Relaxed structures: La2MnIr3

In La2MnIr3, one Ir atom in 12 was replaced by Ru, Ag or Pt. All runs used one cell of 24 atoms, in which the atoms and the lattice relaxed.

Ru substituting for Ir in La2MnIr3 (R-3m), 1 in 12, spin-polarized, relaxed in r2SCAN:
{"group": "C2/m", "cell": {"a": 10.556, "b": 11.294, "c": 7.723, "beta": 95.87}, "sites": [["Ir", "2b", 0, 0.5, 0], ["Ir", "4f", 0.25, 0.25, 0.5], ["Ir", "8j", 0.1248, 0.3751, 0.7499], ["Ir", "8j", 0.1251, 0.1254, 0.7501], ["La", "4i", 0.1216, 0, 0.3695], ["La", "4i", 0.1249, 0.5, 0.3745], ["La", "8j", 0.1265, 0.2505, 0.1261], ["Mn", "4h", 0, 0.2502, 0.5], ["Mn", "4i", 0.2492, 0, 0.0002], ["Ru", "2a", 0, 0, 0]]}

Ru substituting for Ir in La2MnIr3 (R-3m), 1 in 12, spin-polarized, relaxed in PBEsol:
{"group": "C2/m", "cell": {"a": 10.435, "b": 11.067, "c": 7.609, "beta": 95.01}, "sites": [["Ir", "2b", 0, 0.5, 0], ["Ir", "4f", 0.25, 0.25, 0.5], ["Ir", "8j", 0.125, 0.1251, 0.7499], ["Ir", "8j", 0.1251, 0.375, 0.75], ["La", "4i", 0.1241, 0, 0.3728], ["La", "4i", 0.1256, 0.5, 0.375], ["La", "8j", 0.1248, 0.2501, 0.1247], ["Mn", "4h", 0, 0.2501, 0.5], ["Mn", "4i", 0.2489, 0, 0.0002], ["Ru", "2a", 0, 0, 0]]}

Ag substituting for Ir in La2MnIr3 (R-3m), 1 in 12, spin-polarized, relaxed in r2SCAN:
{"group": "C2/m", "cell": {"a": 10.593, "b": 11.342, "c": 7.749, "beta": 95.33}, "sites": [["Ag", "2a", 0, 0, 0], ["Ir", "2b", 0, 0.5, 0], ["Ir", "4f", 0.25, 0.25, 0.5], ["Ir", "8j", 0.1266, 0.3746, 0.7516], ["Ir", "8j", 0.1275, 0.1242, 0.7455], ["La", "4i", 0.1183, 0.5, 0.3761], ["La", "4i", 0.1273, 0, 0.382], ["La", "8j", 0.127, 0.2533, 0.1283], ["Mn", "4h", 0, 0.2501, 0.5], ["Mn", "4i", 0.2447, 0.5, 0.0045]]}

Ag substituting for Ir in La2MnIr3 (R-3m), 1 in 12, spin-polarized, relaxed in PBEsol:
{"group": "C2/m", "cell": {"a": 10.485, "b": 11.114, "c": 7.625, "beta": 94.63}, "sites": [["Ag", "2a", 0, 0, 0], ["Ir", "2b", 0, 0.5, 0], ["Ir", "4f", 0.25, 0.25, 0.5], ["Ir", "8j", 0.1257, 0.3748, 0.7516], ["Ir", "8j", 0.1277, 0.1245, 0.7467], ["La", "4i", 0.1209, 0.5, 0.3786], ["La", "4i", 0.1265, 0, 0.3809], ["La", "8j", 0.126, 0.2524, 0.1269], ["Mn", "4h", 0, 0.2501, 0.5], ["Mn", "4i", 0.2434, 0.5, 0.0058]]}

Pt substituting for Ir in La2MnIr3 (R-3m), 1 in 12, spin-polarized, relaxed in r2SCAN:
{"group": "C2/m", "cell": {"a": 10.558, "b": 11.308, "c": 7.739, "beta": 95.52}, "sites": [["Ir", "2b", 0, 0.5, 0], ["Ir", "4f", 0.25, 0.25, 0.5], ["Ir", "8j", 0.1255, 0.3749, 0.7507], ["Ir", "8j", 0.1261, 0.1246, 0.748], ["La", "4i", 0.1215, 0.5, 0.3743], ["La", "4i", 0.1253, 0, 0.3773], ["La", "8j", 0.1266, 0.2505, 0.1271], ["Mn", "4h", 0, 0.25, 0.5], ["Mn", "4i", 0.2479, 0.5, 0.002], ["Pt", "2a", 0, 0, 0]]}

Pt substituting for Ir in La2MnIr3 (R-3m), 1 in 12, spin-polarized, relaxed in PBEsol:
{"group": "C2/m", "cell": {"a": 10.452, "b": 11.086, "c": 7.617, "beta": 94.77}, "sites": [["Ir", "2b", 0, 0.5, 0], ["Ir", "4f", 0.25, 0.25, 0.5], ["Ir", "8j", 0.1251, 0.3749, 0.7506], ["Ir", "8j", 0.1261, 0.1247, 0.7486], ["La", "4i", 0.1233, 0.5, 0.3762], ["La", "4i", 0.1255, 0, 0.377], ["La", "8j", 0.1255, 0.2505, 0.1259], ["Mn", "4h", 0, 0.25, 0.5], ["Mn", "4i", 0.2472, 0.5, 0.0025], ["Pt", "2a", 0, 0, 0]]}
